Relaxed surfaces of BaLa6Hf14N21 (P-3)

Miller indices refer to the conventional cell with roughly a = 8.7 Å, c = 8.7 Å. A slab's termination, or an adsorbate's site, needn't be the most stable one. Unless it was free, the lattice is the bulk crystal's, which may come from another functional.

A (0001) slab with Ba2Hf14La4N21 beyond the crystal's formula (3 Ba, 28 Hf, 10 La and 42 N atoms), relaxed in r2SCAN:
83
Lattice="8.691 0 0 -4.3455 7.5267 0 0 0 33.1572" pbc="T T F"
Ba 2.427 5.473 7.808
La -0.737 2.939 8.212
La -1.474 6.658 8.206
N -0.065 5.003 9.645
N 3.653 0.641 9.823
N 6.291 2.849 9.835
N 0.529 1.844 9.868
N 3.097 3.988 9.873
N -3.027 6.129 9.859
N 2.484 7.099 9.91
Hf 4.335 2.483 10.693
Hf 1.791 0.466 10.924
Hf 7.388 1.325 10.923
Hf 1.253 3.623 10.869
Hf -1.874 4.649 10.938
Hf 3.793 5.721 10.875
Hf 0.624 6.764 10.871
N 5.558 1.085 12.213
N 2.5 2.155 12.212
N 4.973 4.29 12.224
N -0.619 3.245 12.277
N 1.846 5.368 12.262
N -1.23 6.436 12.268
N -4.343 7.522 12.257
Hf 3.735 0.716 13.577
Hf 0.596 1.814 13.617
Hf 6.194 2.872 13.599
Hf 3.1 3.93 13.565
Hf -0.007 5.015 13.639
Hf -3.09 6.107 13.62
Hf 2.478 7.138 13.606
N 1.889 0.374 14.649
N 7.422 1.45 14.653
N 4.339 2.505 14.687
N 1.248 3.579 14.703
N -1.875 4.656 14.703
N 3.715 5.698 14.656
N 0.619 6.817 14.699
Ba 0 0 16.579
La 5.584 1.073 16.566
La 2.485 2.156 16.571
La -0.627 3.227 16.591
La 4.973 4.3 16.567
La 1.861 5.371 16.586
La -1.239 6.454 16.591
N 3.727 0.709 18.459
N 0.63 1.829 18.501
N 6.22 2.87 18.454
N 3.098 3.948 18.454
N 0.006 5.021 18.47
N -3.076 6.077 18.504
N 2.456 7.153 18.508
Hf 7.436 1.42 19.538
Hf 4.352 2.512 19.519
Hf 3.749 5.713 19.54
Hf 1.868 0.389 19.551
Hf 1.246 3.597 19.592
Hf -1.848 4.654 19.558
Hf 0.61 6.811 19.58
N -0.002 0.005 20.9
N 5.575 1.09 20.889
N 2.499 2.158 20.895
N -0.627 3.236 20.933
N 4.965 4.282 20.88
N 1.846 5.372 20.946
N -1.212 6.442 20.944
Hf 6.22 2.878 22.219
Hf -3.043 6.202 22.235
Hf 2.555 7.061 22.234
Hf 3.722 0.762 22.287
Hf 0.553 1.806 22.282
Hf 3.093 3.903 22.289
Hf 0.011 5.044 22.465
N 1.861 0.428 23.247
N 7.373 1.397 23.298
N 1.248 3.538 23.284
N -1.945 4.677 23.322
N 3.817 5.683 23.289
N 0.692 6.886 23.334
N 4.411 2.524 23.512
La 5.082 4.587 24.945
La 5.82 0.869 24.951
Ba 1.918 2.054 25.349

A (0001) slab with Ba2 beyond the crystal's formula (6 Ba, 56 Hf, 24 La and 84 N atoms), relaxed in r2SCAN:
170
Lattice="8.691 0 0 0 15.0533 0 0 0 33.1572" pbc="T T F"
Ba 3.628 5.477 7.691
Ba 2.188 1.415 7.793
La 6.734 9.596 8.008
La 1.367 8.494 8.057
La 3.764 10.742 8.075
La 0.72 12.147 8.09
La 7.489 6.087 8.169
La 6.092 13.273 8.154
N 8.081 8.153 9.668
N 1.897 10.427 9.72
N 7.45 11.555 9.671
N 3.085 3.956 9.827
N 5.608 6.057 9.81
N 2.503 7.161 9.82
N 5.008 9.356 9.78
N 4.392 12.563 9.808
N 3.65 0.715 9.9
N 0.661 1.763 9.878
N 6.189 2.863 9.943
N 8.629 5.046 9.886
N 1.231 13.585 9.903
N 6.777 14.649 9.899
Hf 7.427 1.421 10.724
Hf 4.315 2.513 10.758
Hf 1.223 3.589 10.766
Hf 6.212 7.874 10.837
Hf 3.16 8.966 10.839
Hf 0.011 10.04 10.787
Hf 1.813 0.312 10.92
Hf 6.77 4.57 10.92
Hf 3.729 5.765 10.929
Hf 0.636 6.801 10.896
Hf 5.651 11.141 10.871
Hf 2.536 12.177 10.887
Hf 8.057 13.26 10.926
Hf 4.884 14.387 10.919
N 5.575 1.064 12.246
N 8.078 3.223 12.241
N 1.859 5.373 12.24
N 4.349 7.524 12.23
N 1.241 8.615 12.209
N 6.855 9.679 12.218
N 3.74 10.751 12.239
N 0.628 11.801 12.235
N 2.469 2.169 12.251
N 4.95 4.308 12.251
N 7.449 6.472 12.256
N 6.203 12.888 12.268
N 3.103 13.969 12.27
N 8.682 15.05 12.256
Hf 3.731 0.723 13.625
Hf 0.604 1.806 13.584
Hf 6.191 2.864 13.601
Hf 3.09 3.938 13.592
Hf 0.001 5.029 13.61
Hf 5.603 6.109 13.607
Hf 2.489 7.176 13.603
Hf 8.079 8.251 13.59
Hf 4.966 9.321 13.569
Hf 1.85 10.396 13.59
Hf 7.454 11.448 13.606
Hf 4.363 12.533 13.626
Hf 1.254 13.606 13.628
Hf 6.833 14.687 13.6
N 1.879 0.361 14.638
N 7.423 1.454 14.634
N 3.709 5.717 14.636
N 6.241 7.901 14.635
N 3.095 8.984 14.628
N 8.063 13.225 14.643
N 4.337 2.511 14.69
N 1.228 3.58 14.683
N 6.821 4.66 14.687
N 0.627 6.818 14.679
N 0.012 10.03 14.683
N 5.597 11.096 14.696
N 2.482 12.176 14.691
N 4.967 14.336 14.696
Ba 0 0 16.579
La 5.581 1.075 16.568
La 2.476 2.158 16.568
La 8.06 3.233 16.573
La 4.964 4.3 16.581
La 1.858 5.375 16.584
La 7.452 6.455 16.585
Ba 4.346 7.527 16.579
La 1.239 8.599 16.572
La 6.833 9.678 16.573
La 3.727 10.753 16.577
La 0.631 11.821 16.585
La 6.215 12.896 16.589
La 3.11 13.979 16.589
N 3.724 0.717 18.461
N 0.628 1.828 18.514
N 6.209 2.878 18.466
N 3.094 3.957 18.461
N 8.679 5.023 18.474
N 5.596 6.07 18.53
N 2.45 7.152 18.522
N 8.064 8.235 18.478
N 4.982 9.336 18.521
N 1.871 10.393 18.47
N 7.463 11.473 18.474
N 4.354 12.543 18.468
N 1.268 13.6 18.523
N 6.812 14.693 18.519
Hf 7.437 1.447 19.529
Hf 4.328 2.52 19.532
Hf 3.088 8.944 19.55
Hf 8.69 10.024 19.547
Hf 4.96 14.33 19.532
Hf 1.858 0.366 19.557
Hf 1.237 3.605 19.551
Hf 6.841 4.657 19.568
Hf 3.725 5.732 19.588
Hf 0.612 6.803 19.567
Hf 6.202 7.878 19.554
Hf 5.601 11.115 19.565
Hf 2.5 12.189 19.556
Hf 8.087 13.247 19.574
N 0.009 0.003 20.901
N 5.588 1.085 20.887
N 2.488 2.165 20.889
N 8.063 3.252 20.922
N 4.951 4.303 20.919
N 1.836 5.375 20.939
N 7.45 6.439 20.949
N 4.342 7.529 20.927
N 1.242 8.581 20.901
N 6.832 9.681 20.918
N 3.741 10.745 20.906
N 0.613 11.83 20.916
N 6.222 12.885 20.906
N 3.116 13.99 20.911
Hf 3.807 0.666 22.238
Hf 0.634 1.793 22.232
Hf 4.962 9.289 22.228
Hf 1.921 10.484 22.238
Hf 6.878 14.741 22.238
Hf 6.155 2.876 22.27
Hf 3.04 3.913 22.286
Hf 5.531 6.087 22.318
Hf 2.479 7.18 22.321
Hf 8.056 8.252 22.261
Hf 8.68 5.013 22.37
Hf 7.468 11.464 22.391
Hf 4.376 12.54 22.399
Hf 1.264 13.632 22.434
N 2.502 12.19 23.214
N 1.914 0.405 23.258
N 7.46 1.468 23.255
N 4.299 2.49 23.349
N 6.188 7.892 23.337
N 3.083 8.996 23.347
N 0.062 10.007 23.271
N 5.606 11.097 23.33
N 8.03 13.29 23.279
N 5.041 14.338 23.257
N 6.794 4.626 23.438
N 3.683 5.697 23.377
N 1.241 3.498 23.487
N 0.61 6.901 23.49
La 2.599 1.78 25.003
La 1.202 8.966 24.988
La 7.971 2.906 25.067
La 4.927 4.312 25.082
La 1.957 5.458 25.15
La 7.324 6.559 25.1
Ba 6.503 13.638 25.364
Ba 5.063 9.576 25.466

A (0001) slab with Ba beyond the crystal's formula (3 Ba, 28 Hf, 12 La and 42 N atoms), relaxed in r2SCAN:
85
Lattice="8.691 0 0 -4.3455 7.5267 0 0 0 33.1572" pbc="T T F"
Ba -3.115 6.093 7.429
La 2.802 2.151 8.133
La -0.777 2.949 8.132
La 1.694 5.649 8.132
N 0.657 1.805 9.727
N 3.07 3.963 9.729
N -0.003 4.976 9.73
N 3.694 0.776 9.854
N 6.278 2.859 9.853
N -3.105 6.089 9.921
N 2.444 7.105 9.854
Hf 1.822 0.374 10.852
Hf 7.434 1.327 10.881
Hf 4.441 2.542 10.889
Hf 1.24 3.582 10.885
Hf -1.828 4.682 10.855
Hf 3.73 5.687 10.853
Hf 0.537 6.865 10.888
N 0 0.008 12.247
N 5.589 1.073 12.23
N 2.469 2.156 12.243
N -0.606 3.236 12.249
N 4.955 4.295 12.245
N 1.855 5.354 12.247
N -1.229 6.438 12.252
Hf 3.726 0.718 13.593
Hf 0.617 1.793 13.604
Hf 6.209 2.875 13.593
Hf 3.098 3.929 13.613
Hf 0.005 5.017 13.625
Hf -3.103 6.089 13.566
Hf 2.482 7.16 13.582
N 1.89 0.365 14.643
N 7.429 1.447 14.643
N 3.714 5.707 14.641
N 4.351 2.506 14.687
N 1.238 3.577 14.692
N -1.866 4.661 14.692
N 0.622 6.812 14.687
Ba 0 0 16.579
La 5.583 1.074 16.576
La 2.482 2.153 16.576
La -0.624 3.23 16.576
La 4.969 4.297 16.581
La 1.864 5.373 16.581
La -1.237 6.453 16.581
N 3.723 0.714 18.47
N 0.632 1.819 18.516
N 6.212 2.866 18.465
N 3.107 3.95 18.465
N -0.005 5.021 18.47
N -3.083 6.08 18.515
N 2.456 7.162 18.514
Hf 4.34 2.51 19.532
Hf 1.248 3.597 19.544
Hf 1.863 0.366 19.575
Hf 7.449 1.438 19.591
Hf -1.864 4.652 19.564
Hf 3.728 5.734 19.553
Hf 0.62 6.808 19.565
N 5.575 1.089 20.905
N 2.49 2.173 20.91
N -0.61 3.232 20.912
N 4.952 4.291 20.908
N 1.876 5.37 20.914
N -1.243 6.453 20.927
N 4.345 7.518 20.91
Hf 3.808 0.661 22.27
Hf 0.616 1.84 22.304
Hf 6.173 2.845 22.303
Hf 3.105 3.945 22.272
Hf -0.096 4.984 22.269
Hf -3.089 6.2 22.276
Hf 2.524 7.153 22.305
N 7.45 1.438 23.237
N 1.901 0.421 23.303
N -1.933 4.668 23.304
N 0.652 6.751 23.303
N 4.349 2.55 23.427
N 1.275 3.564 23.429
N 3.688 5.722 23.43
La 2.652 1.878 25.025
La 5.123 4.577 25.025
La 1.543 5.375 25.024
Ba 7.461 1.434 25.729

A (0001) slab with Ba4Hf28La4N42 beyond the crystal's formula (6 Ba, 56 Hf, 16 La and 84 N atoms), relaxed in r2SCAN:
162
Lattice="8.691 0 0 0 15.0533 0 0 0 33.1572" pbc="T T F"
Ba 2.727 14.351 7.837
Ba 4.348 7.568 7.988
La 8.08 3.106 8.288
La 6.438 13.002 8.256
N 4.447 12.612 9.742
N 0.536 1.859 9.85
N 6.339 2.867 9.812
N 8.648 4.882 9.808
N 2.554 7.174 9.85
N 7.384 11.572 9.828
N 3.676 0.68 9.889
N 5.548 6.142 9.889
N 8.077 8.235 9.911
N 4.944 9.261 9.891
N 1.878 10.412 9.93
N 1.293 13.664 9.914
N 6.813 14.596 9.887
N 3.11 3.933 9.96
Hf 4.366 2.501 10.69
Hf 0.634 6.798 10.661
Hf 0.002 10.047 10.688
Hf 3.72 5.702 10.843
Hf 6.259 7.9 10.839
Hf 3.058 8.983 10.841
Hf 5.557 11.057 10.845
Hf 2.512 12.169 10.779
Hf 1.845 0.409 10.903
Hf 7.42 1.352 10.942
Hf 1.31 3.599 10.906
Hf 6.788 4.718 10.873
Hf 8.178 13.268 10.941
Hf 4.933 14.36 10.917
N 5.589 1.084 12.233
N 2.482 2.148 12.248
N 4.991 4.291 12.229
N 1.84 5.379 12.229
N 7.462 6.426 12.217
N 1.238 8.579 12.207
N 6.82 9.694 12.215
N 3.741 10.774 12.228
N 0.629 11.824 12.226
N 8.69 0.01 12.262
N 8.059 3.229 12.303
N 4.338 7.521 12.299
N 6.195 12.894 12.296
N 3.119 13.98 12.266
Hf 3.74 0.728 13.61
Hf 0.6 1.801 13.629
Hf 6.211 2.88 13.601
Hf 3.111 3.918 13.616
Hf 8.684 5.014 13.611
Hf 5.576 6.105 13.614
Hf 2.477 7.166 13.576
Hf 8.096 8.246 13.567
Hf 4.955 9.309 13.602
Hf 1.849 10.419 13.579
Hf 7.434 11.46 13.593
Hf 4.356 12.548 13.619
Hf 1.263 13.631 13.612
Hf 6.827 14.668 13.638
N 3.712 5.709 14.632
N 6.244 7.889 14.625
N 3.076 8.982 14.624
N 1.902 0.366 14.661
N 7.426 1.462 14.663
N 4.344 2.519 14.701
N 1.247 3.593 14.698
N 6.826 4.671 14.696
N 0.617 6.818 14.669
N 0.005 10.021 14.664
N 5.589 11.097 14.689
N 2.478 12.175 14.69
N 8.069 13.219 14.657
N 4.969 14.34 14.718
Ba 0 0 16.579
La 5.587 1.077 16.58
La 2.48 2.162 16.573
La 8.068 3.238 16.598
La 4.969 4.308 16.577
La 1.86 5.38 16.586
La 7.456 6.456 16.591
Ba 4.346 7.527 16.579
La 1.235 8.597 16.566
La 6.831 9.674 16.572
La 3.722 10.746 16.581
La 0.623 11.815 16.559
La 6.211 12.891 16.584
La 3.104 13.977 16.577
N 3.722 0.714 18.439
N 0.622 1.834 18.5
N 6.213 2.878 18.467
N 3.102 3.957 18.468
N 8.686 5.033 18.493
N 5.615 6.072 18.533
N 2.447 7.164 18.533
N 8.074 8.235 18.488
N 4.979 9.344 18.526
N 1.865 10.382 18.461
N 7.444 11.461 18.459
N 4.347 12.535 18.456
N 1.265 13.592 18.494
N 6.789 14.687 18.497
Hf 1.864 0.385 19.519
Hf 7.428 1.422 19.545
Hf 4.335 2.505 19.538
Hf 3.115 8.948 19.544
Hf 0.007 10.039 19.546
Hf 5.58 11.135 19.541
Hf 8.091 13.252 19.528
Hf 4.951 14.325 19.547
Hf 1.257 3.594 19.565
Hf 6.842 4.635 19.578
Hf 3.736 5.744 19.555
Hf 0.595 6.807 19.59
Hf 6.214 7.887 19.581
Hf 2.48 12.174 19.556
N 5.572 1.074 20.891
N 2.496 2.159 20.862
N 8.062 3.229 20.931
N 4.95 4.279 20.929
N 1.871 5.36 20.942
N 4.353 7.532 20.858
N 1.229 8.628 20.941
N 6.851 9.674 20.928
N 3.7 10.762 20.928
N 0.632 11.824 20.854
N 6.209 12.905 20.909
N 3.103 13.97 20.924
N 0.001 15.043 20.895
N 7.453 6.474 20.95
Hf 3.758 0.694 22.24
Hf 0.513 1.785 22.216
Hf 1.272 13.701 22.216
Hf 3.134 3.996 22.312
Hf 5.633 6.07 22.317
Hf 2.432 7.153 22.318
Hf 4.971 9.352 22.314
Hf 1.903 10.335 22.284
Hf 7.381 11.454 22.251
Hf 6.846 14.644 22.254
Hf 6.179 2.885 22.378
Hf 8.689 5.007 22.469
Hf 8.057 8.255 22.496
Hf 4.325 12.553 22.467
N 7.398 1.39 23.243
N 6.813 4.641 23.227
N 0.614 6.818 23.246
N 5.581 11.12 23.197
N 1.878 0.457 23.27
N 1.307 3.481 23.329
N 3.747 5.792 23.266
N 6.137 7.879 23.308
N 3.143 8.912 23.268
N 0.043 10.171 23.349
N 2.352 12.186 23.345
N 8.155 13.194 23.307
N 5.015 14.373 23.269
N 4.244 2.442 23.415
La 2.253 2.051 24.901
La 0.611 11.947 24.869
Ba 4.343 7.486 25.17
Ba 5.964 0.703 25.32

A (0001) slab with Ba3Hf14N21 beyond the crystal's formula (6 Ba, 56 Hf, 18 La and 84 N atoms), relaxed in r2SCAN:
164
Lattice="8.691 0 0 0 15.0533 0 0 0 33.1572" pbc="T T F"
Ba 3.332 9.775 7.761
Ba 0.602 0.143 7.885
La 2.107 5.468 8.229
La 7.275 6.66 8.231
La 6.205 12.765 8.219
N 0.047 5.141 9.687
N 6.849 14.583 9.743
N 3.055 4.058 9.832
N 8.005 8.171 9.84
N 7.369 11.539 9.828
N 4.447 12.539 9.794
N 3.714 0.719 9.948
N 0.62 1.75 9.896
N 6.222 2.874 9.934
N 5.68 6.144 9.878
N 2.482 7.105 9.851
N 4.893 9.321 9.942
N 1.895 10.369 9.866
N 1.244 13.676 9.899
Hf 4.327 2.549 10.693
Hf 8.679 10.047 10.693
Hf 2.496 12.209 10.731
Hf 7.406 1.422 10.761
Hf 1.187 3.563 10.838
Hf 6.859 4.607 10.837
Hf 1.92 0.395 10.914
Hf 3.84 5.748 10.936
Hf 6.15 7.955 10.941
Hf 3.069 8.924 10.941
Hf 5.545 11.059 10.933
Hf 8.133 13.264 10.907
Hf 4.943 14.397 10.856
Hf 0.626 6.834 10.959
N 5.609 1.051 12.221
N 2.482 2.177 12.231
N 8.088 3.231 12.237
N 4.961 4.299 12.229
N 1.217 8.613 12.234
N 6.845 9.697 12.234
N 3.71 10.782 12.25
N 0.624 11.814 12.191
N 3.123 13.952 12.238
N 1.847 5.375 12.271
N 7.471 6.449 12.289
N 4.337 7.518 12.279
N 6.206 12.902 12.284
N 8.672 15.04 12.259
Hf 3.748 0.735 13.606
Hf 0.598 1.803 13.586
Hf 6.21 2.878 13.551
Hf 3.094 3.936 13.581
Hf 0.004 5.027 13.627
Hf 5.616 6.097 13.62
Hf 2.49 7.147 13.635
Hf 8.087 8.256 13.614
Hf 4.952 9.313 13.646
Hf 1.849 10.409 13.574
Hf 7.438 11.459 13.608
Hf 4.348 12.552 13.619
Hf 1.258 13.622 13.608
Hf 6.835 14.687 13.602
N 1.892 0.363 14.63
N 7.427 1.457 14.638
N 8.075 13.234 14.641
N 4.351 2.506 14.681
N 1.244 3.572 14.688
N 6.827 4.645 14.7
N 3.723 5.696 14.658
N 0.625 6.812 14.716
N 6.241 7.896 14.671
N 3.075 9 14.662
N 0.008 10.049 14.694
N 5.587 11.117 14.705
N 2.475 12.193 14.692
N 4.963 14.348 14.689
Ba 0 0 16.579
La 5.584 1.067 16.567
La 2.481 2.147 16.565
La 8.068 3.219 16.583
La 4.968 4.289 16.569
La 1.863 5.365 16.59
La 7.451 6.451 16.582
Ba 4.346 7.527 16.579
La 1.24 8.603 16.575
La 6.828 9.688 16.567
La 3.723 10.764 16.588
La 0.623 11.834 16.574
La 6.21 12.907 16.592
La 3.107 13.986 16.591
N 8.066 8.242 18.441
N 3.728 0.705 18.468
N 0.616 1.819 18.516
N 6.216 2.86 18.465
N 3.104 3.936 18.452
N 8.683 5.004 18.463
N 5.616 6.054 18.495
N 2.45 7.158 18.486
N 4.968 9.357 18.499
N 1.864 10.408 18.457
N 7.447 11.481 18.47
N 4.34 12.547 18.476
N 1.265 13.596 18.519
N 6.799 14.69 18.527
Hf 7.433 1.431 19.549
Hf 4.343 2.501 19.539
Hf 1.253 3.594 19.549
Hf 3.739 5.74 19.511
Hf 0.604 6.797 19.543
Hf 6.201 7.906 19.522
Hf 3.075 8.956 19.537
Hf 8.687 10.027 19.53
Hf 1.856 0.366 19.555
Hf 6.842 4.644 19.583
Hf 5.597 11.118 19.576
Hf 2.481 12.175 19.606
Hf 8.093 13.251 19.572
Hf 4.943 14.318 19.551
N 0.019 0.014 20.898
N 5.568 1.101 20.919
N 2.486 2.151 20.873
N 4.981 4.271 20.907
N 1.846 5.357 20.924
N 7.475 6.44 20.924
N 4.354 7.535 20.878
N 1.22 8.605 20.868
N 6.844 9.679 20.886
N 3.73 10.754 20.928
N 0.603 11.822 20.921
N 6.209 12.877 20.927
N 3.082 14.002 20.936
N 8.067 3.239 20.967
Hf 3.146 3.994 22.224
Hf 5.622 6.129 22.216
Hf 2.541 7.099 22.216
Hf 8.065 8.219 22.199
Hf 4.851 9.305 22.222
Hf 6.771 14.658 22.243
Hf 3.748 0.656 22.302
Hf 0.558 1.789 22.25
Hf 1.832 10.446 22.32
Hf 7.504 11.491 22.32
Hf 6.195 2.845 22.426
Hf 1.285 13.631 22.397
Hf 0.013 5.007 22.464
Hf 4.364 12.504 22.464
N 3.798 5.733 23.215
N 2.47 12.179 23.223
N 4.977 14.334 23.209
N 7.447 1.377 23.258
N 1.322 3.515 23.329
N 6.796 4.685 23.291
N 0.686 6.882 23.317
N 6.209 7.948 23.306
N 3.011 8.909 23.279
N 5.636 10.995 23.325
N 8.071 13.303 23.261
N 1.842 0.47 23.415
N 4.244 2.514 23.363
N 8.644 9.913 23.47
La 2.487 2.289 24.939
La 1.416 8.394 24.926
La 6.584 9.585 24.928
Ba 8.089 14.91 25.272
Ba 5.359 5.278 25.396

A (0001) slab with Ba4Hf28La2N42 beyond the crystal's formula (6 Ba, 56 Hf, 14 La and 84 N atoms), relaxed in r2SCAN:
160
Lattice="8.691 0 0 0 15.0533 0 0 0 33.1549" pbc="T T F"
Ba 4.133 6.944 7.886
Ba 0.019 0.053 7.971
La 6.989 9.743 8.284
N 8.007 8.354 9.84
N 5.091 9.296 9.764
N 3.711 0.707 9.923
N 0.591 1.718 9.867
N 6.214 2.867 9.923
N 3.093 3.979 9.918
N 8.688 5.049 9.896
N 5.519 6.138 9.904
N 2.544 7.189 9.887
N 7.421 11.364 9.875
N 4.361 12.539 9.942
N 1.171 13.675 9.861
N 6.918 14.695 9.858
N 1.873 10.396 9.967
Hf 4.334 2.514 10.692
Hf 1.215 3.578 10.669
Hf 6.82 4.666 10.689
Hf 0.628 6.819 10.684
Hf 2.481 12.234 10.692
Hf 4.983 14.358 10.684
Hf 1.905 0.375 10.835
Hf 7.409 1.474 10.83
Hf 3.131 9.002 10.776
Hf 8.053 13.233 10.833
Hf 3.686 5.671 10.903
Hf 6.198 7.839 10.914
Hf 0.105 10.057 10.945
Hf 5.532 11.169 10.894
N 5.602 1.059 12.24
N 2.465 2.139 12.24
N 8.068 3.23 12.229
N 1.842 5.403 12.23
N 7.46 6.479 12.227
N 1.252 8.607 12.237
N 0.608 11.833 12.25
N 6.221 12.885 12.249
N 3.096 13.969 12.249
N 4.953 4.319 12.256
N 4.367 7.562 12.276
N 6.826 9.665 12.324
N 3.752 10.741 12.259
N 8.683 15.024 12.291
Hf 0.001 5.023 13.549
Hf 3.74 0.709 13.573
Hf 0.619 1.787 13.574
Hf 6.198 2.877 13.57
Hf 3.09 3.915 13.583
Hf 5.582 6.079 13.608
Hf 2.476 7.186 13.581
Hf 8.081 8.249 13.62
Hf 4.986 9.319 13.621
Hf 1.893 10.416 13.617
Hf 7.443 11.449 13.646
Hf 4.345 12.554 13.601
Hf 1.237 13.621 13.587
Hf 6.831 14.688 13.58
N 1.892 0.366 14.623
N 7.425 1.46 14.618
N 4.342 2.506 14.649
N 1.231 3.583 14.646
N 3.71 5.706 14.618
N 3.081 8.981 14.64
N 8.064 13.239 14.642
N 6.831 4.659 14.651
N 0.631 6.802 14.662
N 6.244 7.878 14.651
N 0.016 10.037 14.697
N 5.582 11.121 14.7
N 2.485 12.195 14.686
N 4.962 14.342 14.673
La 1.858 5.371 16.543
Ba 0 0 16.577
La 5.585 1.073 16.577
La 2.48 2.153 16.563
La 8.068 3.229 16.558
La 4.965 4.296 16.564
La 7.455 6.451 16.572
Ba 4.346 7.527 16.577
La 1.236 8.602 16.583
La 6.833 9.682 16.612
La 3.726 10.757 16.591
La 0.623 11.824 16.597
La 6.211 12.901 16.592
La 3.106 13.98 16.578
N 3.729 0.711 18.482
N 0.627 1.814 18.513
N 6.206 2.858 18.469
N 3.109 3.933 18.454
N 8.675 5.016 18.458
N 5.61 6.072 18.515
N 2.448 7.175 18.504
N 8.06 8.252 18.492
N 4.981 9.347 18.537
N 1.86 10.394 18.504
N 7.46 11.471 18.509
N 4.349 12.547 18.506
N 1.266 13.593 18.537
N 6.799 14.687 18.532
Hf 1.248 3.605 19.509
Hf 6.798 4.638 19.538
Hf 3.705 5.734 19.534
Hf 0.61 6.805 19.534
Hf 3.109 8.974 19.547
Hf 1.86 0.365 19.575
Hf 7.454 1.432 19.568
Hf 4.346 2.499 19.554
Hf 6.215 7.867 19.574
Hf 8.69 10.03 19.606
Hf 5.601 11.138 19.572
Hf 2.493 12.176 19.585
Hf 8.072 13.267 19.581
Hf 4.951 14.344 19.582
N 1.865 5.388 20.831
N 0.009 0.029 20.864
N 5.595 1.084 20.906
N 2.47 2.169 20.906
N 8.083 3.22 20.905
N 4.939 4.312 20.896
N 7.439 6.446 20.917
N 4.324 7.491 20.879
N 1.231 8.575 20.928
N 6.849 9.651 20.925
N 3.738 10.734 20.899
N 0.623 11.823 20.926
N 6.226 12.915 20.915
N 3.089 13.994 20.915
Hf 8.586 4.997 22.21
Hf 2.493 7.215 22.241
Hf 0.638 1.82 22.322
Hf 3.159 3.884 22.261
Hf 5.005 9.383 22.252
Hf 1.282 13.579 22.325
Hf 6.786 14.678 22.32
Hf 5.56 6.052 22.379
Hf 3.708 0.695 22.471
Hf 6.21 2.819 22.463
Hf 8.063 8.234 22.471
Hf 1.871 10.387 22.466
Hf 7.476 11.475 22.486
Hf 4.357 12.54 22.463
N 4.33 2.514 23.213
N 6.818 4.657 23.187
N 5.598 11.075 23.237
N 2.477 12.186 23.232
N 4.98 14.346 23.232
N 1.773 0.358 23.297
N 7.52 1.378 23.294
N 1.27 3.69 23.28
N 0.684 6.7 23.315
N 6.147 7.865 23.268
N 3.172 8.915 23.25
N 0.003 10.004 23.258
N 8.1 13.335 23.288
N 3.6 5.758 23.39
La 1.702 5.31 24.871
Ba 8.672 15 25.184
Ba 4.558 8.109 25.269

A (0001) slab with Ba2Hf14N21 beyond the crystal's formula (3 Ba, 28 Hf, 6 La and 42 N atoms), relaxed in r2SCAN:
79
Lattice="8.691 0 0 -4.3455 7.5267 0 0 0 33.1549" pbc="T T F"
Ba 0 0 7.999
N 3.722 0.703 9.946
N 0.594 1.708 9.884
N 6.221 2.872 9.946
N 3.094 3.951 9.946
N 0 5.018 9.919
N -3.163 6.158 9.884
N 2.569 7.187 9.884
Hf 4.346 2.509 10.711
Hf 1.225 3.566 10.687
Hf -1.87 4.683 10.687
Hf 0.645 6.804 10.687
Hf 1.915 0.367 10.839
Hf 7.416 1.475 10.839
Hf 3.706 5.685 10.839
N 0 0 12.337
N 5.61 1.072 12.275
N 2.469 2.132 12.275
N -0.616 3.225 12.269
N 4.957 4.322 12.275
N 1.861 5.38 12.269
N -1.245 6.448 12.269
Hf 3.741 0.714 13.58
Hf 0.624 1.788 13.583
Hf 6.202 2.883 13.58
Hf 3.093 3.93 13.58
Hf 0 5.018 13.559
Hf -3.109 6.092 13.583
Hf 2.485 7.173 13.583
N 1.901 0.365 14.644
N 7.425 1.464 14.644
N 3.711 5.698 14.644
N 4.346 2.509 14.671
N 1.239 3.587 14.674
N -1.859 4.66 14.674
N 0.62 6.806 14.674
Ba 0 0 16.577
La 5.579 1.075 16.58
La 2.487 2.157 16.58
La -0.625 3.233 16.575
La 4.97 4.294 16.58
La 1.858 5.369 16.575
La -1.234 6.451 16.575
N 3.726 0.72 18.481
N 0.635 1.829 18.511
N 6.204 2.867 18.481
N 3.106 3.94 18.481
N 0 5.018 18.484
N -3.079 6.063 18.511
N 2.444 7.162 18.511
Hf 1.861 0.353 19.571
Hf 7.455 1.435 19.571
Hf 4.346 2.509 19.596
Hf 1.252 3.597 19.575
Hf -1.857 4.644 19.575
Hf 3.721 5.738 19.571
Hf 0.604 6.813 19.575
N 0 0 20.818
N 5.59 1.079 20.886
N 2.485 2.146 20.886
N -0.612 3.204 20.88
N 4.962 4.302 20.886
N 1.876 5.395 20.88
N -1.264 6.454 20.88
Hf 0.64 1.841 22.316
Hf -3.071 6.052 22.316
Hf 2.431 7.16 22.316
Hf 0 5.018 22.444
Hf 3.7 0.722 22.468
Hf 6.215 2.843 22.468
Hf 3.121 3.961 22.468
N 4.346 2.509 23.236
N 1.252 3.575 23.208
N -1.875 4.655 23.208
N 0.623 6.823 23.208
N 1.776 0.34 23.271
N 7.509 1.368 23.271
N 3.752 5.818 23.271
Ba 0 0 25.155
